Relaxed structures: monolayer MoSSe (Se side down) on MoSi2(110)

The learned potential PET-MAD placed the sheet on the contact. DFT then relaxed the sheet and the contact's outer planes.

The sheet on a slab of the contact (Mo41S13Se13Si56), relaxed in r2SCAN+rVV10:
123
Lattice="-3.2367 11.2121 0 -8.0916 -8.4091 0 0 0 27.0781" pbc="T T F"
Si -7.271 -5.13 7.056
Si -5.214 -3.679 7.056
Mo -7.514 -2.603 7.122
Mo -3.121 -2.202 7.122
Si -9.814 -1.527 7.056
Si -5.421 -1.126 7.056
Si -1.028 -0.726 7.056
Si -7.757 -0.075 7.056
Si -3.364 0.325 7.056
Mo -10.057 1.001 7.122
Mo -5.664 1.402 7.122
Mo -1.272 1.802 7.122
Si -7.964 2.478 7.056
Si -3.571 2.878 7.056
Si -10.3 3.529 7.056
Si -5.907 3.929 7.056
Si -1.515 4.33 7.056
Mo -8.207 5.005 7.122
Mo -3.815 5.406 7.122
Si -6.115 6.482 7.056
Si -4.058 7.934 7.056
Si -8.335 -5.881 9.303
Mo -6.242 -4.405 9.344
Si -8.542 -3.328 9.303
Si -4.149 -2.928 9.303
Si -6.485 -1.877 9.303
Si -2.093 -1.477 9.303
Mo -8.785 -0.801 9.344
Mo -4.393 -0.4 9.344
Mo 0 0 9.344
Si -6.693 0.676 9.303
Si -2.3 1.076 9.303
Si -9.028 1.727 9.303
Si -4.636 2.127 9.303
Mo -6.936 3.204 9.344
Mo -2.543 3.604 9.344
Si -9.236 4.28 9.303
Si -4.843 4.68 9.303
Si -7.179 5.731 9.303
Si -2.786 6.132 9.303
Mo -5.086 7.208 9.344
Si -2.994 8.684 9.303
Si -7.271 -5.13 11.613
Si -5.214 -3.679 11.613
Mo -7.514 -2.603 11.596
Mo -3.121 -2.202 11.596
Si -9.814 -1.527 11.613
Si -5.421 -1.126 11.613
Si -1.028 -0.726 11.613
Si -7.757 -0.075 11.613
Si -3.364 0.325 11.613
Mo -10.057 1.001 11.596
Mo -5.664 1.402 11.596
Mo -1.272 1.802 11.596
Si -7.964 2.478 11.613
Si -3.571 2.878 11.613
Si -10.3 3.529 11.613
Si -5.907 3.929 11.613
Si -1.515 4.33 11.613
Mo -8.207 5.005 11.596
Mo -3.815 5.406 11.596
Si -6.115 6.482 11.613
Si -4.058 7.934 11.613
Si -8.334 -5.88 13.8
Mo -6.288 -4.416 13.827
Si -8.547 -3.347 13.783
Si -2.317 1.083 13.78
Si -4.636 2.146 13.788
Mo -6.894 3.213 13.834
Si -4.844 4.675 13.795
Si -2.773 6.123 13.786
Si -4.135 -2.914 13.898
Si -6.476 -1.895 13.895
Si -2.102 -1.503 13.884
Mo -8.8 -0.852 13.856
Mo -4.384 -0.345 13.853
Mo -0.044 0.034 13.862
Si -6.706 0.687 13.891
Si -9.043 1.718 13.888
Mo -2.543 3.603 13.858
Si -9.209 4.258 13.901
Si -7.212 5.75 13.893
Mo -5.045 7.165 13.861
Si -2.994 8.706 13.899
Se -2.577 3.597 16.461
Se -7.295 -4.776 16.616
Se -9.031 -1.852 16.606
Se -4.219 0.631 16.603
Se -0.84 0.673 16.611
Se -5.968 3.549 16.583
Se -4.319 6.516 16.611
Se -7.436 0.764 16.729
Se -9.051 3.602 16.741
Se -5.798 -2.013 16.804
Se -2.586 -2.013 16.842
Se -10.707 0.794 16.776
Se -7.419 6.426 16.803
Mo -9.041 -3.844 18.205
Mo -2.553 1.7 18.204
Mo -4.234 4.525 18.197
Mo -5.793 1.713 18.337
Mo -7.438 -6.662 18.364
Mo -7.436 -1.067 18.433
Mo -9.052 1.722 18.425
Mo -7.448 4.524 18.422
Mo -2.603 7.316 18.375
Mo -5.82 -3.879 18.466
Mo -4.194 -1.074 18.488
Mo -5.817 7.331 18.497
Mo -4.188 10.132 18.473
S -2.583 3.597 19.671
S -5.756 3.588 19.827
S -7.527 -4.787 19.859
S -9.082 -2.069 19.852
S -7.393 0.821 19.927
S -4.133 0.871 19.853
S -0.994 0.862 19.861
S -9.087 3.607 19.935
S -4.175 6.291 19.867
S -5.838 -2.003 20
S -2.567 -2.003 20.029
S -10.652 0.747 19.959
S -7.448 6.37 19.999

The sheet on a slab of the contact (Mo48S13Se13Si70), relaxed in r2SCAN+rVV10:
144
Lattice="-3.2367 11.2121 0 -8.0916 -8.4091 0 0 0 29.3853" pbc="T T F"
Si -8.335 -5.881 7.069
Mo -6.242 -4.405 7.14
Si -8.542 -3.328 7.069
Si -4.149 -2.928 7.069
Si -6.485 -1.877 7.069
Si -2.093 -1.477 7.069
Mo -8.785 -0.801 7.14
Mo -4.393 -0.4 7.14
Mo 0 0 7.14
Si -6.693 0.676 7.069
Si -2.3 1.076 7.069
Si -9.028 1.727 7.069
Si -4.636 2.127 7.069
Mo -6.936 3.204 7.14
Mo -2.543 3.604 7.14
Si -9.236 4.28 7.069
Si -4.843 4.68 7.069
Si -7.179 5.731 7.069
Si -2.786 6.132 7.069
Mo -5.086 7.208 7.14
Si -2.994 8.684 7.069
Si -7.271 -5.13 9.322
Si -5.214 -3.679 9.322
Si -9.814 -1.527 9.322
Si -5.421 -1.126 9.322
Si -1.028 -0.726 9.322
Si -7.757 -0.075 9.322
Si -3.364 0.325 9.322
Si -7.964 2.478 9.322
Si -3.571 2.878 9.322
Si -10.3 3.529 9.322
Si -5.907 3.929 9.322
Si -1.515 4.33 9.322
Si -6.115 6.482 9.322
Si -4.058 7.934 9.322
Mo -7.514 -2.603 9.357
Mo -3.121 -2.202 9.357
Mo -10.057 1.001 9.357
Mo -5.664 1.402 9.357
Mo -1.272 1.802 9.357
Mo -8.207 5.005 9.357
Mo -3.815 5.406 9.357
Si -8.335 -5.881 11.612
Mo -6.242 -4.405 11.623
Si -8.542 -3.328 11.612
Si -4.149 -2.928 11.612
Si -6.485 -1.877 11.612
Si -2.093 -1.477 11.612
Mo -8.785 -0.801 11.623
Mo -4.393 -0.4 11.623
Mo 0 0 11.623
Si -6.693 0.676 11.612
Si -2.3 1.076 11.612
Si -9.028 1.727 11.612
Si -4.636 2.127 11.612
Mo -6.936 3.204 11.623
Mo -2.543 3.604 11.623
Si -9.236 4.28 11.612
Si -4.843 4.68 11.612
Si -7.179 5.731 11.612
Si -2.786 6.132 11.612
Mo -5.086 7.208 11.623
Si -2.994 8.684 11.612
Si -7.271 -5.13 13.904
Si -5.214 -3.679 13.904
Mo -7.514 -2.603 13.887
Mo -3.121 -2.202 13.887
Si -9.814 -1.527 13.904
Si -5.421 -1.126 13.904
Si -1.028 -0.726 13.904
Si -7.757 -0.075 13.904
Si -3.364 0.325 13.904
Mo -10.057 1.001 13.887
Mo -5.664 1.402 13.887
Mo -1.272 1.802 13.887
Si -7.964 2.478 13.904
Si -3.571 2.878 13.904
Si -10.3 3.529 13.904
Si -5.907 3.929 13.904
Si -1.515 4.33 13.904
Mo -8.207 5.005 13.887
Mo -3.815 5.406 13.887
Si -6.115 6.482 13.904
Si -4.058 7.934 13.904
Si -8.333 -5.879 16.089
Mo -6.295 -4.419 16.124
Si -8.551 -3.347 16.073
Mo -8.801 -0.856 16.149
Mo -4.382 -0.342 16.142
Si -2.318 1.082 16.073
Si -4.633 2.147 16.08
Mo -6.89 3.214 16.126
Mo -2.543 3.604 16.143
Si -4.847 4.675 16.085
Si -2.774 6.126 16.078
Mo -5.044 7.164 16.15
Si -4.138 -2.915 16.201
Si -6.472 -1.894 16.204
Si -2.102 -1.502 16.188
Mo -0.045 0.037 16.153
Si -6.708 0.684 16.2
Si -9.04 1.719 16.186
Si -9.209 4.254 16.205
Si -7.214 5.754 16.197
Si -2.995 8.706 16.203
Se -2.568 3.604 18.729
Se -7.272 -4.757 18.878
Se -9.017 -1.835 18.87
Se -4.212 0.633 18.872
Se -0.825 0.679 18.874
Se -5.965 3.552 18.855
Se -4.316 6.524 18.876
Se -10.699 0.8 19.042
Se -7.421 0.772 19.002
Se -9.04 3.617 19.013
Se -5.788 -2.005 19.078
Se -2.577 -2.004 19.114
Se -7.407 6.435 19.078
Mo -9.029 -3.833 20.467
Mo -2.541 1.706 20.469
Mo -4.227 4.532 20.463
Mo -7.427 -6.648 20.63
Mo -5.781 1.721 20.612
Mo -2.594 7.322 20.641
Mo -5.809 -3.87 20.741
Mo -7.425 -1.057 20.705
Mo -9.043 1.731 20.691
Mo -7.438 4.533 20.697
Mo -4.175 10.139 20.741
Mo -4.184 -1.064 20.762
Mo -5.804 7.34 20.77
S -2.571 3.606 21.933
S -7.52 -4.775 22.125
S -9.073 -2.061 22.118
S -4.118 0.88 22.124
S -0.981 0.871 22.126
S -5.745 3.597 22.1
S -4.163 6.297 22.135
S -10.64 0.753 22.225
S -7.385 0.832 22.199
S -9.082 3.616 22.203
S -5.828 -1.993 22.273
S -2.554 -1.993 22.3
S -7.436 6.38 22.273
